Relaxed structures from a DFT study of an O vacancy near the interface of amorphous Al2O3 on amorphous In3GaZn2O8

They can include metastable forms and reference structures, such as a clean host or a free molecule. Learned potentials proposed many of the starting structures, and made any amorphous part.

A reaction's end (Al52Ga10HIn30O157Zn20, charge +1), relaxed in r2SCAN:
270
Lattice="11 0 0 0 11 0 0 0 26.1985" pbc="T T T"
O 0.391 10.135 0.212
O 7.581 9.477 0.275
In 8.28 3.502 0.401
In 2.582 3.804 0.593
O 5.602 7.184 0.61
Zn 6.904 0.219 0.795
Zn 3.596 0.404 0.777
O 9.338 5.159 0.951
Ga 5.782 5.298 1.032
In 3.547 7.546 1.11
In 9.443 9.143 1.115
O 6.048 3.205 1.158
O 1.392 7.8 1.173
O 3.898 5.278 1.368
In 0.177 6.086 1.415
Zn 0.04 2.602 1.614
O 9.183 2.308 1.84
O 3.335 9.757 1.794
O 3.381 2.089 1.913
Zn 1.39 9.753 1.956
O 1.094 4.121 2.256
O 9.529 7.493 2.426
O 5.918 0.19 2.484
O 0.882 0.9 2.49
O 8.922 10.559 2.606
O 6.625 5.643 2.719
Zn 8.552 5.717 2.652
In 5.447 2.179 2.828
O 3.965 7.332 3.182
Zn 4.089 5.304 3.346
Ga 2.375 1.582 3.404
Ga 10.41 0.21 3.454
O 0.278 9.523 3.636
Zn 8.901 2.777 3.671
O 0.663 6.621 3.696
In 4.33 9.553 3.662
O 9.532 4.57 4.033
O 6.247 8.896 3.99
O 4.747 3.643 4.094
In 7.339 10.666 4.115
O 7.215 1.954 4.194
Ga 10.243 7.798 4.156
In 0.757 4.561 4.344
O 3.412 0.39 4.396
Zn 2.412 7.177 4.39
In 6.506 6.934 4.521
O 10.195 1.527 4.694
O 1.838 2.724 4.75
O 2.757 5.338 4.916
O 8.611 7.27 5.059
O 3.041 8.776 5.324
Zn 1.222 9.497 5.343
In 6.369 3.144 5.741
O 6.994 5.165 5.67
O 8.732 10.268 5.715
H 5.571 0.913 5.75
O 5.971 0.038 5.87
In 3.58 3.758 5.952
O 10.886 8.19 5.969
In 9.068 5.115 6.072
Zn 1.122 1.804 6.293
O 5.279 7.033 6.301
Zn 3.35 0.253 6.379
O 0.18 4.865 6.378
In 9.22 1.143 6.525
O 8.287 3.071 6.788
O 1.354 10.705 6.82
In 8.872 8.485 6.929
O 2.961 2.085 7.099
Zn 0.449 6.618 7.099
In 3.934 8.192 7.243
Zn 5.832 5.503 7.293
O 10.821 1.905 7.596
O 9.417 6.511 7.704
O 4.183 10.233 7.793
O 1.841 7.803 7.92
In 6.305 10.787 8.003
O 4.146 4.686 8.101
O 7.2 8.86 8.205
Ga 0.974 9.525 8.193
O 8.26 0.658 8.343
O 5.762 1.8 8.65
In 7.612 2.824 8.829
O 10.197 9.234 8.771
In 3.719 2.715 8.928
O 6.801 4.891 8.896
In 0.121 3.1 9.191
Zn 8.592 5.67 9.239
O 4.376 8.017 9.413
O 9.265 3.87 9.733
Zn 2.328 7.367 9.821
O 1.893 3.745 9.902
O 1.725 9.794 9.854
In 3.837 10.089 9.954
In 9.229 0.033 10.083
In 4.958 5.167 10.105
In 6.597 8.316 10.173
O 5.949 10.416 10.242
O 3.29 1.133 10.258
Ga 10.224 8.045 10.309
O 8.541 7.233 10.434
O 10.722 1.405 10.46
O 0.57 6.847 10.543
Zn 1.396 0.543 10.716
Zn 5.939 1.454 10.756
O 7.878 1.593 10.841
O 4.789 3.198 10.781
O 3.258 6.169 11.087
O 6.062 6.488 11.255
O 9.86 9.515 11.474
In 1.563 5.03 11.682
Ga 3.493 2.249 11.946
In 9.179 2.839 11.863
Zn 7.939 6.304 12.121
O 3.682 9.514 12.05
O 10.901 3.875 12.279
In 4.475 7.464 12.305
O 2.084 1.044 12.468
O 7.93 4.444 12.518
O 6.255 8.693 12.527
O 5.056 1.313 12.712
O 2.93 3.781 12.804
Zn 5.376 10.385 12.822
Ga 9.891 8.943 13.249
O 9.96 1.374 13.321
O 8.648 7.559 13.444
O 0.59 8.329 13.646
Ga 0.77 1.359 13.668
In 2.369 9.49 13.655
O 0.986 5.579 13.886
Al 10.971 4.177 14.018
O 3.376 7.536 13.987
Ga 5.825 2.07 14.235
O 5.633 3.904 14.19
Al 7.502 4.186 14.212
Zn 3.765 4.45 14.346
O 7.641 2.374 14.418
In 7.113 8.537 14.517
O 6.266 10.478 14.624
O 0.903 2.856 14.714
O 1.156 10.874 14.672
O 9.434 4.497 14.831
Al 0.753 7.007 14.824
O 9.355 9.881 14.778
In 9.087 1.045 15.224
O 7.261 5.662 15.286
O 10.198 7.194 15.745
O 3.027 9.377 15.706
Al 8.97 5.902 15.846
Al 3.605 7.62 15.828
O 5.181 1.562 15.931
O 4.023 5.746 15.861
O 5.611 7.668 15.879
O 1.879 6.847 16.149
Al 9.763 8.891 16.25
Al 6.082 0.048 16.276
O 2.969 3.51 16.266
Al 5.755 5.828 16.332
Al 1.774 10.483 16.324
Al 1.184 2.623 16.479
O 8.066 8.447 16.574
O 10.346 2.047 16.671
Al 2.333 5.179 16.681
O 7.763 0.381 16.774
O 2.009 1.126 16.898
Al 4.492 2.864 16.972
O 0.235 9.659 16.972
O 0.612 4.282 17.054
O 5.714 4.16 17.186
Al 9.756 3.538 17.443
O 8.863 5.103 17.422
Al 6.531 8.255 17.449
O 5.462 9.815 17.364
O 8.009 2.848 17.842
O 3.817 7.732 17.829
O 6.607 6.391 17.919
Al 7.248 4.438 18.077
O 2.554 10.228 18.214
Al 4.062 9.381 18.339
Al 7.877 1.191 18.351
O 2.523 5.296 18.432
O 4.166 2.022 18.465
Al 2.497 1.116 18.732
Al 0.794 9.591 18.709
O 1.395 2.566 18.843
Al 2.698 6.949 18.951
Al 1.097 4.364 19.097
O 6.429 0.576 19.171
O 10.146 3.479 19.229
O 1.308 7.972 19.18
O 6.808 8.54 19.212
O 10.14 9.079 19.346
O 9.302 0.867 19.365
O 0.01 5.729 19.478
O 0.765 0.201 19.579
Al 10.856 1.844 19.572
Al 7.192 6.808 19.657
O 7.483 4.735 19.84
Al 10.643 7.421 19.944
Al 5.034 1.526 19.972
Al 9.406 5.033 20.011
O 8.896 6.8 20.034
O 4.51 9.348 20.129
Al 6.359 9.975 20.291
Al 9.46 10.357 20.299
O 3.32 0.855 20.413
O 3.427 6.78 20.543
O 5.916 6.39 20.84
O 1.836 4.318 20.901
O 5.886 2.822 20.956
O 7.944 10.219 21.083
O 0.414 1.912 21.304
Al 6.103 4.638 21.293
Al 4.821 7.764 21.288
O 5.529 0.345 21.401
Al 0.932 0.198 21.489
Al 3.762 10.447 21.51
Al 2.941 5.502 21.643
O 2.035 9.816 21.559
O 9.776 4.68 21.712
O 0.128 7.409 21.659
O 10.381 10.435 21.78
O 6.172 8.772 21.953
Al 1.378 3.098 22.096
O 4.363 4.58 22.2
Al 6.464 1.653 22.279
Al 1.682 8.158 22.407
O 8.144 2.203 22.638
Al 0.138 5.755 22.578
O 3.632 8.318 22.569
Al 7.554 9.551 22.67
O 7.157 4.819 22.805
O 1.92 6.328 22.813
Al 8.719 3.929 22.901
O 2.777 2.41 22.987
O 0.667 4.061 23.328
O 3.949 10.908 23.335
O 1.002 0.428 23.464
Al 4.15 3.397 23.504
O 8.983 8.893 23.505
Al 10.451 10.019 23.477
O 7.031 0.071 23.586
O 5.589 2.366 23.685
Al 2.632 0.886 23.902
O 0.738 8.809 23.879
O 10.05 5.905 23.983
O 5.027 6.463 24.05
Al 8.481 1.437 24.249
Al 6.56 5.754 24.218
Al 4.155 7.928 24.199
Al 5.4 10.806 24.359
O 9.266 3.379 24.542
Al 9.303 7.384 24.477
O 9.813 0.333 24.601
O 7.59 7.087 24.843
O 5.421 9.098 24.801
Al 10.96 4.068 24.931
O 4.031 3.407 25.287
Al 0.492 0.723 25.395
O 2.847 8.122 25.353
O 2.317 0.79 25.593
Al 5.695 2.603 25.598
O 6.588 4.596 25.56
Al 1.041 8.467 25.642
O 7.459 1.772 25.671
O 5.185 0.764 25.845
Al 6.584 8.209 25.812
O 0.339 2.466 25.856
O 1.066 5.045 25.94
O 10.279 7.836 25.869

A reaction's end (Al52Ga10HIn30O157Zn20, charge +1), relaxed in HSE06:
270
Lattice="11 0 0 0 11 0 0 0 26.1985" pbc="T T T"
O 0.332 10.065 0.214
O 7.563 9.47 0.272
In 8.283 3.487 0.42
In 2.613 3.82 0.647
O 5.586 7.201 0.623
Zn 6.894 0.204 0.812
Zn 3.589 0.375 0.754
Ga 5.79 5.325 1.024
O 9.224 5.159 1.058
In 3.511 7.51 1.085
O 1.35 7.722 1.133
In 9.405 9.099 1.106
O 6.036 3.198 1.17
O 3.926 5.257 1.417
In 0.094 6.039 1.389
Zn 0.111 2.466 1.576
O 9.253 2.236 1.742
O 3.305 9.714 1.741
O 3.364 2.07 1.915
Zn 1.37 9.695 1.94
O 1.089 4.03 2.235
O 9.518 7.47 2.408
O 5.891 0.108 2.501
O 0.896 0.822 2.522
O 8.893 10.468 2.668
In 5.411 2.114 2.794
O 6.507 5.675 2.801
Zn 8.48 5.712 2.766
O 3.994 7.36 3.13
Ga 2.37 1.547 3.422
Zn 4.321 5.263 3.387
Ga 10.397 0.123 3.471
Zn 9.028 2.709 3.58
O 0.661 6.555 3.623
O 0.304 9.466 3.639
In 4.34 9.503 3.565
O 7.279 1.963 3.922
O 9.536 4.515 4.029
Ga 10.275 7.758 4.113
O 3.495 0.355 4.294
O 4.828 3.477 4.251
In 0.773 4.505 4.289
Zn 2.418 7.136 4.28
In 7.315 10.749 4.251
O 6.161 8.995 4.367
O 10.155 1.446 4.683
In 6.528 6.958 4.661
O 1.836 2.661 4.79
O 2.825 5.292 4.76
O 8.613 7.243 5.005
O 2.999 8.73 5.263
Zn 1.244 9.501 5.391
In 6.586 2.881 5.622
O 7.049 5.046 5.67
O 8.709 10.297 5.83
In 3.507 3.796 5.924
O 10.88 8.136 5.912
O 6.165 0.691 6.001
Zn 4.198 0.474 6.109
In 9.113 4.989 6.08
O 0.234 4.907 6.264
O 5.149 6.811 6.263
Zn 1.389 1.616 6.454
In 9.525 1.06 6.66
O 8.366 2.942 6.807
H 5.345 3.362 6.822
O 0.926 10.701 6.847
In 8.935 8.422 6.873
O 3.237 2.003 6.955
Zn 0.456 6.601 7.063
In 3.943 8.198 7.125
Zn 5.853 5.324 7.256
O 0.002 2.224 7.561
O 4.37 10.216 7.618
O 9.405 6.412 7.67
O 1.828 7.792 7.86
In 6.514 10.774 7.911
O 7.188 8.757 7.97
O 4.002 4.611 8.111
Ga 0.912 9.466 8.199
O 8.431 0.635 8.443
In 4.009 2.566 8.782
O 10.18 9.101 8.782
O 5.923 1.702 8.861
In 7.72 2.777 8.854
O 6.755 4.8 8.907
Zn 8.568 5.604 9.223
O 4.399 7.995 9.236
In 0.164 2.988 9.417
O 9.299 3.838 9.796
Zn 2.25 7.522 9.813
O 1.846 9.645 9.791
In 3.984 10.097 9.817
In 6.539 8.169 9.867
O 3.263 1.066 9.995
In 4.776 5.223 10.036
O 6.102 10.223 10.147
In 9.146 0.053 10.301
O 1.871 3.678 10.273
Ga 10.119 8.021 10.324
O 10.825 1.182 10.386
O 8.458 7.191 10.395
O 0.5 6.88 10.601
Zn 1.516 0.375 10.68
O 4.633 3.26 10.748
Zn 5.915 1.561 10.917
O 7.893 1.659 10.938
O 3.166 6.305 11.036
O 5.965 6.521 11.123
O 9.79 9.469 11.522
Ga 2.998 2.744 11.583
In 1.4 5.306 11.814
In 9.047 2.946 12.045
O 3.684 9.53 11.987
Zn 7.796 6.436 12.15
O 2.053 1.32 12.298
O 10.814 3.925 12.345
In 4.448 7.486 12.278
O 7.849 4.574 12.614
O 5.251 1.216 12.694
O 6.188 8.561 12.717
O 2.858 4.102 12.815
Zn 5.449 10.33 12.839
O 9.982 1.394 13.322
Ga 9.877 8.949 13.316
O 8.639 7.579 13.513
Ga 0.807 1.435 13.604
O 0.589 8.383 13.716
In 2.429 9.439 13.653
O 0.82 5.68 13.915
O 3.379 7.52 13.991
Al 10.923 4.211 14.086
Ga 5.858 2.026 14.204
O 5.623 3.866 14.264
Al 7.445 4.227 14.293
O 7.683 2.412 14.373
Zn 3.79 4.455 14.382
In 7.083 8.516 14.606
O 1.326 10.956 14.563
O 0.913 2.899 14.709
O 6.327 10.473 14.686
O 9.396 9.934 14.824
O 9.405 4.503 14.943
Al 0.709 7.072 14.909
In 9.101 1.079 15.226
O 7.239 5.693 15.364
O 3.03 9.37 15.711
O 10.171 7.247 15.827
Al 3.603 7.622 15.848
O 5.232 1.576 15.935
O 4.023 5.767 15.908
Al 8.949 5.946 15.911
O 5.593 7.68 15.952
O 1.881 6.85 16.17
Al 6.121 0.067 16.311
O 2.99 3.527 16.265
Al 9.745 8.952 16.3
Al 1.801 10.525 16.271
Al 5.736 5.859 16.41
Al 1.194 2.649 16.475
O 8.051 8.49 16.617
O 10.356 2.082 16.656
Al 2.35 5.189 16.705
O 7.801 0.423 16.792
O 2.016 1.152 16.878
O 0.264 9.715 16.933
Al 4.522 2.877 16.959
O 0.63 4.31 17.038
O 5.717 4.187 17.231
Al 9.767 3.577 17.42
O 5.472 9.845 17.399
O 8.876 5.152 17.49
Al 6.519 8.279 17.496
O 8.026 2.894 17.84
O 3.808 7.756 17.854
O 6.606 6.416 17.966
Al 7.255 4.472 18.109
O 2.567 10.271 18.203
Al 4.057 9.407 18.343
Al 7.896 1.242 18.356
O 4.182 2.044 18.453
O 2.521 5.314 18.451
Al 2.52 1.147 18.712
Al 0.81 9.63 18.672
O 1.408 2.585 18.826
Al 2.683 6.97 18.961
Al 1.088 4.381 19.096
O 6.445 0.626 19.165
O 10.181 3.506 19.2
O 1.306 8.013 19.164
O 6.793 8.557 19.248
O 10.134 9.107 19.278
O 9.316 0.901 19.361
O 0.019 5.765 19.455
O 0.767 0.216 19.566
Al 10.873 1.866 19.557
Al 7.192 6.828 19.694
O 7.483 4.772 19.865
Al 10.644 7.455 19.914
Al 5.051 1.572 19.969
Al 9.413 5.061 19.972
O 8.904 6.829 20.03
O 4.503 9.388 20.133
Al 6.352 10.02 20.288
Al 9.463 10.373 20.262
O 3.331 0.903 20.399
O 3.415 6.799 20.55
O 1.829 4.335 20.906
O 5.913 6.421 20.878
O 5.886 2.869 20.971
O 7.949 10.24 21.059
O 0.429 1.916 21.288
Al 6.114 4.669 21.328
Al 4.806 7.8 21.288
O 5.546 0.402 21.387
Al 0.932 0.201 21.465
Al 3.774 10.509 21.481
O 9.81 4.659 21.645
O 0.132 7.447 21.625
O 2.061 9.843 21.558
Al 2.927 5.522 21.655
O 10.387 10.422 21.74
O 6.141 8.83 21.956
Al 1.362 3.115 22.088
O 4.343 4.602 22.234
Al 6.486 1.714 22.297
Al 1.677 8.17 22.393
Al 0.092 5.775 22.526
O 3.607 8.287 22.579
Al 7.533 9.602 22.646
O 8.144 2.313 22.696
O 7.159 4.87 22.837
O 1.866 6.327 22.808
O 2.742 2.429 23.02
Al 8.796 4.107 22.986
O 0.623 4.067 23.323
O 3.96 10.933 23.297
O 0.988 0.42 23.435
Al 10.422 10.009 23.432
Al 4.127 3.408 23.526
O 8.946 8.917 23.472
O 7.02 0.109 23.564
O 5.565 2.385 23.7
O 9.808 5.905 23.777
Al 2.619 0.865 23.873
O 0.709 8.81 23.864
O 4.991 6.469 24.116
Al 6.529 5.774 24.241
Al 4.127 7.938 24.206
Al 8.51 1.499 24.253
Al 5.397 10.836 24.337
Al 9.232 7.397 24.417
O 9.806 0.326 24.566
O 9.322 3.374 24.607
O 7.539 7.123 24.84
O 5.378 9.129 24.806
Al 0.06 3.849 24.949
O 4.012 3.402 25.313
O 2.807 8.085 25.346
Al 0.503 0.603 25.352
O 2.322 0.618 25.548
Al 5.692 2.603 25.605
O 6.585 4.618 25.588
Al 0.996 8.417 25.621
O 7.454 1.79 25.664
O 5.19 0.769 25.846
O 0.433 2.326 25.829
O 10.236 7.775 25.813
Al 6.539 8.23 25.802
O 1.006 4.947 25.958

A reaction's end (Al52Ga10HIn30O157Zn20, charge +1), relaxed in HSE06:
270
Lattice="11 0 0 0 11 0 0 0 26.1985" pbc="T T T"
O 0.32 10.027 0.198
O 7.549 9.443 0.251
In 8.263 3.453 0.437
O 5.588 7.161 0.631
Zn 6.872 0.194 0.747
In 2.594 3.815 0.65
Zn 3.583 0.367 0.763
Ga 5.768 5.28 1.031
O 9.187 5.129 1.079
In 3.513 7.494 1.093
O 1.337 7.685 1.124
In 9.393 9.047 1.063
O 6.019 3.171 1.199
O 3.91 5.235 1.436
In 0.064 6.011 1.381
Zn 0.084 2.457 1.564
O 9.229 2.195 1.765
O 3.291 9.709 1.751
O 3.359 2.076 1.935
Zn 1.362 9.631 1.921
O 1.046 4.019 2.219
O 5.894 0.105 2.436
O 9.455 7.448 2.407
O 0.9 0.817 2.498
O 8.913 10.418 2.625
In 5.376 2.087 2.84
O 6.455 5.617 2.836
Zn 8.439 5.682 2.787
O 3.985 7.363 3.137
Ga 10.425 0.095 3.402
Ga 2.359 1.534 3.429
Zn 4.336 5.256 3.413
Zn 8.982 2.648 3.603
O 0.607 6.536 3.608
O 0.284 9.43 3.611
In 4.269 9.495 3.612
O 7.233 1.868 3.986
O 9.469 4.46 4.06
Ga 10.226 7.726 4.108
In 7.352 10.685 4.067
O 3.536 0.4 4.318
In 0.723 4.492 4.268
Zn 2.385 7.113 4.265
O 4.828 3.42 4.413
O 6.125 9.043 4.373
O 10.042 1.307 4.682
O 2.787 5.257 4.659
In 6.481 6.984 4.658
O 1.764 2.628 4.785
O 8.564 7.2 5.023
O 2.946 8.712 5.256
Zn 1.195 9.47 5.382
In 6.574 2.971 5.614
O 6.961 5.042 5.766
O 10.807 8.137 5.903
In 3.353 3.804 5.958
O 8.283 10.288 6.025
In 9.092 4.977 6.108
Zn 4.069 0.559 6.201
O 0.247 4.902 6.261
O 5.179 6.943 6.293
O 5.954 1.101 6.37
Zn 1.31 1.573 6.438
In 9.394 1.04 6.651
O 8.334 2.987 6.816
O 0.851 10.679 6.809
In 8.91 8.349 6.947
O 3.093 2.036 7.097
Zn 0.463 6.604 7.069
In 3.886 8.211 7.172
Zn 5.829 5.488 7.356
O 10.891 2.176 7.502
O 4.418 10.203 7.578
O 9.438 6.383 7.682
In 6.617 10.536 7.708
H 5.735 1.723 7.769
O 4.13 4.544 7.78
O 1.817 7.808 7.881
O 7.239 8.617 8.212
Ga 0.91 9.494 8.211
O 8.312 0.68 8.445
O 5.743 2.125 8.684
O 10.191 9.112 8.82
In 7.729 2.841 8.877
In 3.619 2.858 8.976
O 6.784 4.909 8.98
In 0.127 3.107 9.257
Zn 8.592 5.714 9.284
O 4.321 8.092 9.381
O 1.822 9.872 9.745
O 9.299 3.916 9.796
Zn 2.43 7.394 9.801
In 3.937 10.166 9.785
O 1.895 3.822 9.908
O 6.038 10.486 10.051
In 9.182 0.058 10.247
O 3.362 1.173 10.224
In 6.697 8.394 10.245
In 5.151 5.134 10.344
O 10.749 1.381 10.425
Ga 10.305 8.042 10.391
O 8.636 7.222 10.52
O 0.714 6.905 10.64
Zn 1.453 0.537 10.686
Zn 5.934 1.416 10.758
O 4.803 3.193 10.826
O 7.866 1.688 10.886
O 3.385 6.147 11.083
O 6.143 6.594 11.352
O 9.94 9.526 11.546
In 1.603 5.101 11.712
In 9.179 2.915 11.922
Ga 3.502 2.284 11.98
O 3.663 9.586 12.028
Zn 8.005 6.355 12.206
O 10.919 3.933 12.302
In 4.484 7.579 12.259
O 2.065 1.141 12.419
O 6.271 8.827 12.515
O 7.928 4.489 12.572
O 5.05 1.359 12.757
O 2.949 3.837 12.811
Zn 5.298 10.44 12.902
O 9.965 1.424 13.334
Ga 9.911 8.981 13.318
O 8.637 7.63 13.528
Ga 0.782 1.394 13.657
O 0.594 8.342 13.722
In 2.378 9.463 13.661
O 0.998 5.612 13.935
Al 10.992 4.208 14.045
O 3.438 7.566 13.979
O 5.645 3.93 14.222
Ga 5.835 2.099 14.274
Al 7.501 4.21 14.257
O 7.649 2.404 14.45
Zn 3.784 4.494 14.356
In 7.087 8.599 14.539
O 1.216 10.906 14.637
O 0.916 2.876 14.724
O 6.24 10.515 14.671
O 9.379 9.942 14.823
O 9.455 4.528 14.869
Al 0.738 7.023 14.888
In 9.096 1.083 15.24
O 7.272 5.671 15.333
O 3.029 9.384 15.714
O 10.192 7.223 15.806
Al 3.617 7.636 15.831
O 4.032 5.772 15.88
Al 8.973 5.927 15.883
O 5.62 7.689 15.892
O 5.192 1.596 15.964
O 1.897 6.865 16.174
Al 6.084 0.084 16.321
O 2.978 3.534 16.277
Al 9.753 8.93 16.281
Al 1.784 10.506 16.307
Al 5.759 5.854 16.354
Al 1.193 2.642 16.488
O 8.055 8.501 16.587
O 10.352 2.07 16.668
Al 2.346 5.195 16.694
O 7.768 0.419 16.785
O 2.019 1.144 16.892
Al 4.494 2.898 16.992
O 0.249 9.691 16.959
O 0.622 4.3 17.055
O 5.713 4.19 17.209
Al 9.763 3.557 17.437
O 5.461 9.835 17.384
O 8.875 5.126 17.457
Al 6.529 8.275 17.463
O 8.016 2.879 17.844
O 3.821 7.744 17.842
O 6.612 6.416 17.928
Al 7.251 4.463 18.084
O 2.556 10.253 18.213
Al 4.054 9.394 18.337
Al 7.879 1.226 18.356
O 2.52 5.306 18.443
O 4.166 2.054 18.479
Al 2.507 1.136 18.724
Al 0.798 9.608 18.691
O 1.393 2.572 18.834
Al 2.687 6.961 18.947
Al 1.082 4.372 19.084
O 6.425 0.61 19.161
O 10.164 3.487 19.209
O 1.302 7.991 19.168
O 6.785 8.549 19.227
O 10.129 9.088 19.301
O 9.302 0.881 19.359
O 0.005 5.746 19.452
O 0.755 0.202 19.573
Al 10.859 1.85 19.564
Al 7.181 6.817 19.669
O 7.469 4.763 19.842
Al 10.633 7.433 19.914
Al 5.04 1.56 19.979
Al 9.399 5.044 19.971
O 8.892 6.812 20.019
O 4.494 9.373 20.129
Al 6.341 10.004 20.281
Al 9.452 10.358 20.267
O 3.318 0.885 20.405
O 3.407 6.786 20.542
O 1.818 4.321 20.901
O 5.905 6.408 20.86
O 5.881 2.856 20.971
O 7.935 10.224 21.058
O 0.417 1.898 21.295
Al 6.106 4.657 21.317
Al 4.797 7.783 21.279
O 5.535 0.388 21.389
Al 0.92 0.182 21.474
Al 3.76 10.489 21.48
O 9.797 4.638 21.639
Al 2.917 5.508 21.645
O 0.116 7.421 21.626
O 2.046 9.82 21.554
O 10.372 10.41 21.748
O 6.129 8.811 21.951
Al 1.355 3.099 22.083
O 4.333 4.591 22.226
Al 6.475 1.702 22.301
Al 1.665 8.148 22.385
Al 0.081 5.749 22.518
O 3.597 8.264 22.575
Al 7.519 9.586 22.644
O 8.134 2.297 22.694
O 7.146 4.855 22.829
O 1.856 6.306 22.803
O 2.733 2.416 23.02
Al 8.785 4.098 22.986
O 0.608 4.045 23.317
O 3.942 10.912 23.293
O 0.984 0.399 23.44
Al 10.406 9.982 23.435
Al 4.115 3.401 23.524
O 8.929 8.889 23.472
O 7.003 0.088 23.563
O 5.553 2.382 23.697
O 9.786 5.869 23.764
Al 2.613 0.855 23.881
O 0.698 8.785 23.858
O 4.975 6.44 24.125
Al 6.51 5.737 24.244
Al 4.114 7.911 24.202
Al 8.508 1.492 24.252
Al 5.379 10.808 24.329
Al 9.212 7.362 24.402
O 9.792 0.302 24.563
O 9.304 3.353 24.609
O 7.525 7.082 24.841
O 5.364 9.101 24.805
Al 0.043 3.82 24.942
Al 0.494 0.576 25.349
O 3.993 3.394 25.313
O 2.801 8.06 25.349
O 2.311 0.61 25.556
Al 5.675 2.599 25.603
O 6.555 4.566 25.583
Al 0.991 8.379 25.608
O 7.441 1.771 25.66
O 5.165 0.76 25.823
O 0.402 2.298 25.824
O 10.232 7.723 25.795
Al 6.524 8.195 25.798
O 0.981 4.925 25.947
